Relaxed crystal structures

Ca3PdN (Pm-3m), relaxed in r2SCAN+rVV10:
{"group": "Pm-3m", "cell": {"a": 4.758}, "sites": [["Ca", "3c", 0, 0.5, 0.5], ["Pd", "1a", 0, 0, 0], ["N", "1b", 0.5, 0.5, 0.5]]}

ZrMoN (P4/nmm), relaxed in r2SCAN+rVV10:
{"group": "P4/nmm", "origin": 2, "cell": {"a": 3.209, "c": 7.793}, "sites": [["Zr", "2c", 0.25, 0.25, 0.1568], ["Mo", "2c", 0.25, 0.25, 0.5841], ["N", "2c", 0.25, 0.25, 0.8655]]}

LuBeGe (P-6m2), relaxed in r2SCAN+rVV10:
{"group": "P-6m2", "cell": {"a": 3.845, "c": 3.9}, "sites": [["Lu", "1a", 0, 0, 0], ["Be", "1d", "1/3", "2/3", 0.5], ["Ge", "1f", "2/3", "1/3", 0.5]]}

TaNi5 (Cmmm), relaxed in r2SCAN+rVV10:
{"group": "Cmmm", "cell": {"a": 3.582, "b": 10.569, "c": 3.605}, "sites": [["Ta", "2a", 0, 0, 0], ["Ni", "2c", 0.5, 0, 0.5], ["Ni", "4i", 0, 0.3327, 0], ["Ni", "4j", 0, 0.1712, 0.5]]}

TaNi5 (C2/m), relaxed in r2SCAN+rVV10:
{"group": "C2/m", "cell": {"a": 8.043, "b": 3.529, "c": 5.086, "beta": 109.05}, "sites": [["Ta", "2a", 0, 0, 0], ["Ni", "2c", 0, 0, 0.5], ["Ni", "4i", 0.3305, 0, 0.6611], ["Ni", "4i", 0.3362, 0, 0.1786]]}

InAs (F-43m), relaxed in r2SCAN+rVV10:
{"group": "F-43m", "cell": {"a": 6.082}, "sites": [["In", "4a", 0, 0, 0], ["As", "4c", 0.25, 0.25, 0.25]]}

ZrN (Fm-3m), relaxed in r2SCAN+rVV10:
{"group": "Fm-3m", "cell": {"a": 4.577}, "sites": [["Zr", "4a", 0, 0, 0], ["N", "4b", 0.5, 0.5, 0.5]]}
